Relaxed structures: Pmc21 ScAlN2(100) [wurtzite (11-20)] on P63mc AlN(10-10)

1 cell of ScAlN2(100) on 2 of AlN(10-10), with [001] along [0001]; the film is strained by +4.9% and +0.8% in the plane and −2.1% along its normal. The learned potential PET-MAD placed the film on the substrate, for up to three pairs of terminations. DFT then relaxed up to 6 Å on each side of the interface, with the rest of the substrate held and the rest of the film rigid, and the same atoms of each slab alone.

The interface (40 Al, 52 N and 12 Sc atoms), relaxed in r2SCAN+rVV10:
104
Lattice="0 4.9718 0 -6.2031 0 0 0 0 50.4" pbc="T T F"
N -3.103 3.088 6.786
N -0.002 3.088 6.786
Al -3.104 4.838 6.982
Al -0.003 4.838 6.982
N -4.655 0.605 7.615
N -1.553 0.605 7.615
Al -4.653 2.504 7.552
Al -1.552 2.504 7.552
N -4.654 3.065 9.425
N -1.552 3.065 9.425
Al -4.654 4.949 9.461
Al -1.552 4.949 9.461
N -3.103 0.586 10.311
N -0.002 0.586 10.311
Al -3.103 2.49 10.307
Al -0.001 2.49 10.307
N -3.102 3.066 12.106
N 0 3.066 12.106
Al -3.102 4.963 12.106
Al 0 4.963 12.106
N -4.652 0.58 13.001
N -1.551 0.58 13.001
Al -4.652 2.478 13.001
Al -1.551 2.478 13.001
N -4.652 3.066 14.792
N -1.551 3.066 14.792
Al -4.652 4.963 14.792
Al -1.551 4.963 14.792
N -3.102 0.58 15.687
N 0 0.58 15.687
Al -3.102 2.478 15.687
Al 0 2.478 15.687
N -3.102 3.066 17.478
N 0 3.066 17.478
Al -3.102 4.963 17.478
Al 0 4.963 17.478
N -4.652 0.58 18.373
N -1.551 0.58 18.373
Al -4.652 2.478 18.373
Al -1.551 2.478 18.373
N -1.556 3.076 20.149
Al -1.55 0 20.173
N -4.649 3.061 20.187
Al -4.648 4.97 20.174
Al -0.035 2.472 21.029
N -6.201 0.582 21.058
N -3.098 0.577 21.066
Al -3.068 2.469 21.051
N -0.057 3.084 22.839
Al -6.201 0.004 22.896
N -3.06 3.069 22.884
Al -3.089 4.97 22.908
Al -4.68 2.381 23.311
N -1.537 0.525 23.722
N -4.644 0.658 23.715
Al -1.513 2.37 23.89
N -1.633 2.624 25.741
Sc -1.593 4.77 25.809
Sc -3.712 1.992 26.059
N -3.39 0.158 26.631
N -0.437 0.264 27.421
Al -0.673 2.147 27.436
N -5.067 2.728 27.432
Al -4.889 4.599 27.639
Sc -1.931 4.744 28.931
N -1.849 2.522 28.969
Sc -4.047 2.191 29.181
N -4.088 0.039 29.306
N -0.86 0.181 30.712
Al -0.979 2.09 30.711
N -5.368 2.686 30.711
Al -5.245 4.583 30.711
N -4.242 0.022 32.338
Sc -4.189 2.19 32.338
N -1.991 2.488 32.338
Sc -2.041 4.673 32.34
N -0.86 0.181 33.965
Al -0.979 2.09 33.965
N -5.368 2.686 33.965
Al -5.245 4.583 33.965
N -4.242 0.022 35.592
Sc -4.189 2.19 35.591
N -1.991 2.488 35.592
Sc -2.041 4.673 35.593
N -0.86 0.181 37.219
Al -0.979 2.09 37.218
N -5.368 2.686 37.218
Al -5.245 4.583 37.218
N -4.242 0.022 38.845
Sc -4.189 2.19 38.845
N -1.991 2.488 38.845
Sc -2.041 4.673 38.846
Al -0.975 2.093 40.431
Al -5.254 4.582 40.432
N -0.868 0.188 40.483
N -5.362 2.677 40.483
N -4.252 0.034 42.064
Sc -4.156 2.195 42.149
N -1.973 2.519 42.065
Sc -2.068 4.681 42.152
Al -0.75 2.007 43.383
Al -5.473 4.492 43.384
N -0.878 0.247 43.683
N -5.345 2.733 43.68

The strained slab of Pmc21 ScAlN2(100) [wurtzite (11-20)] alone (12 Al, 24 N and 12 Sc atoms), relaxed in r2SCAN+rVV10:
48
Lattice="0 4.9718 0 -6.2031 0 0 0 0 32" pbc="T T F"
Sc -4.137 2.142 7.102
Sc -2.113 4.628 7.101
N -4.1 0.073 7.249
N -2.149 2.559 7.248
N -0.866 0.171 8.656
Al -1.015 2.078 8.712
N -5.384 2.658 8.657
Al -5.235 4.565 8.713
Sc -4.2 2.161 10.32
Sc -2.051 4.644 10.318
N -1.997 2.468 10.357
N -4.253 4.959 10.357
N -0.872 0.135 11.955
Al -0.992 2.043 11.954
N -5.38 2.639 11.954
Al -5.258 4.536 11.954
Sc -4.202 2.143 13.581
N -2.004 2.441 13.581
Sc -2.053 4.626 13.582
N -4.254 4.947 13.581
N -0.872 0.135 15.208
Al -0.992 2.043 15.208
N -5.38 2.639 15.208
Al -5.258 4.536 15.208
Sc -4.202 2.143 16.834
N -2.004 2.441 16.835
Sc -2.053 4.626 16.836
N -4.254 4.947 16.835
N -0.872 0.135 18.462
Al -0.992 2.043 18.462
N -5.38 2.639 18.461
Al -5.258 4.536 18.462
Sc -4.202 2.143 20.088
N -2.004 2.441 20.088
Sc -2.053 4.626 20.09
N -4.254 4.947 20.088
N -0.881 0.141 21.726
Al -0.988 2.046 21.674
N -5.375 2.63 21.726
Al -5.267 4.535 21.675
N -1.986 2.472 23.308
N -4.265 4.959 23.308
Sc -4.168 2.149 23.392
Sc -2.081 4.635 23.395
Al -0.763 1.96 24.626
Al -5.486 4.445 24.627
N -0.891 0.201 24.926
N -5.358 2.687 24.923

The interface (40 Al, 52 N and 12 Sc atoms), relaxed in r2SCAN+rVV10:
104
Lattice="0 4.9718 0 -6.2031 0 0 0 0 50.4" pbc="T T F"
N -3.103 3.088 6.795
N -0.002 3.088 6.795
Al -3.104 4.838 6.991
Al -0.003 4.838 6.991
N -4.655 0.605 7.624
N -1.553 0.605 7.624
Al -4.653 2.504 7.561
Al -1.552 2.504 7.561
N -4.654 3.065 9.434
N -1.552 3.065 9.434
Al -4.654 4.949 9.47
Al -1.552 4.949 9.47
N -3.103 0.586 10.321
N -0.002 0.586 10.321
Al -3.103 2.49 10.317
Al -0.001 2.49 10.317
N -3.102 3.066 12.115
N 0 3.066 12.115
Al -3.102 4.963 12.115
Al 0 4.963 12.115
N -4.652 0.58 13.01
N -1.551 0.58 13.01
Al -4.652 2.478 13.01
Al -1.551 2.478 13.01
N -4.652 3.066 14.801
N -1.551 3.066 14.801
Al -4.652 4.963 14.801
Al -1.551 4.963 14.801
N -3.102 0.58 15.696
N 0 0.58 15.696
Al -3.102 2.478 15.696
Al 0 2.478 15.696
N -3.102 3.066 17.487
N 0 3.066 17.487
Al -3.102 4.963 17.487
Al 0 4.963 17.487
N -4.652 0.58 18.383
N -1.551 0.58 18.383
Al -4.652 2.478 18.383
Al -1.551 2.478 18.383
Al -1.546 0.002 20.195
N -4.658 3.075 20.161
N -1.55 3.064 20.191
Al -4.658 4.968 20.167
N -3.125 0.582 21.045
Al -3.129 2.47 21.041
N -6.179 0.581 21.081
Al -6.181 2.472 21.056
Al -6.191 0.018 22.931
Al -3.11 0.008 22.869
N -6.173 3.084 22.879
N -3.146 3.088 22.855
Al -1.568 2.36 23.408
N -1.576 0.611 23.589
N -4.604 0.593 23.829
Al -4.642 2.475 23.825
N -4.742 3.133 25.607
Al -4.736 0.058 25.674
N -0.171 0.701 26.079
Al -0.109 2.447 26.292
N -3.657 0.477 27.297
Sc -3.541 2.626 27.275
Sc -1.489 0.152 27.382
N -1.417 2.969 27.476
Al -4.695 0.057 28.933
N -4.796 3.099 28.897
N -0.297 0.624 29.07
Al -0.411 2.513 29.087
Sc -1.518 0.14 30.613
N -3.719 0.461 30.612
Sc -3.666 2.628 30.611
N -1.468 2.927 30.612
Al -4.722 0.05 32.239
N -0.336 0.62 32.239
Al -0.456 2.529 32.239
N -4.845 3.125 32.239
Sc -1.518 0.14 33.867
N -3.719 0.461 33.865
Sc -3.666 2.628 33.865
N -1.468 2.927 33.866
Al -4.722 0.05 35.492
N -0.336 0.62 35.492
Al -0.456 2.529 35.492
N -4.845 3.125 35.492
Sc -1.518 0.14 37.12
N -3.719 0.461 37.119
Sc -3.666 2.628 37.118
N -1.468 2.927 37.119
Al -4.722 0.05 38.746
N -0.336 0.62 38.746
Al -0.456 2.529 38.746
N -4.845 3.125 38.746
N -3.715 0.467 40.338
N -1.46 2.948 40.34
Sc -1.514 0.152 40.38
Sc -3.663 2.64 40.374
Al -4.688 0.089 41.998
Al -0.485 2.575 42.001
N -4.842 3.145 42.05
N -0.33 0.659 42.052
N -3.56 0.558 43.46
N -1.61 3.045 43.465
Sc -1.571 0.156 43.63
Sc -3.598 2.642 43.625

The strained slab of Pmc21 ScAlN2(100) [wurtzite (11-20)] alone (12 Al, 24 N and 12 Sc atoms), relaxed in r2SCAN+rVV10:
48
Lattice="0 4.9718 0 -6.2031 0 0 0 0 32" pbc="T T F"
N -0.368 0.672 7.075
N -4.834 3.158 7.074
Al -0.246 2.436 7.355
Al -4.956 4.921 7.356
Sc -1.563 0.142 8.604
Sc -3.64 2.628 8.604
N -3.742 0.464 8.692
N -1.461 2.949 8.692
Al -4.745 0.032 10.322
N -0.358 0.608 10.281
Al -0.457 2.515 10.321
N -4.844 3.096 10.28
Sc -1.526 0.13 11.912
N -3.727 0.451 11.911
Sc -3.674 2.618 11.91
N -1.476 2.917 11.911
Al -4.73 0.04 13.537
N -0.345 0.61 13.537
Al -0.464 2.518 13.537
N -4.853 3.115 13.537
Sc -1.526 0.13 15.165
N -3.727 0.451 15.164
Sc -3.674 2.618 15.164
N -1.476 2.917 15.164
Al -4.73 0.04 16.791
N -0.345 0.61 16.791
Al -0.464 2.518 16.791
N -4.853 3.115 16.791
Sc -1.526 0.13 18.419
N -3.727 0.451 18.418
Sc -3.674 2.618 18.417
N -1.476 2.917 18.418
Al -4.73 0.04 20.044
N -0.345 0.61 20.044
Al -0.464 2.518 20.044
N -4.853 3.115 20.044
N -3.723 0.457 21.637
N -1.468 2.938 21.639
Sc -1.522 0.142 21.678
Sc -3.671 2.63 21.673
Al -4.697 0.079 23.297
Al -0.494 2.565 23.299
N -4.85 3.135 23.348
N -0.338 0.649 23.351
N -3.568 0.548 24.758
N -1.618 3.035 24.764
Sc -1.579 0.146 24.928
Sc -3.606 2.632 24.923
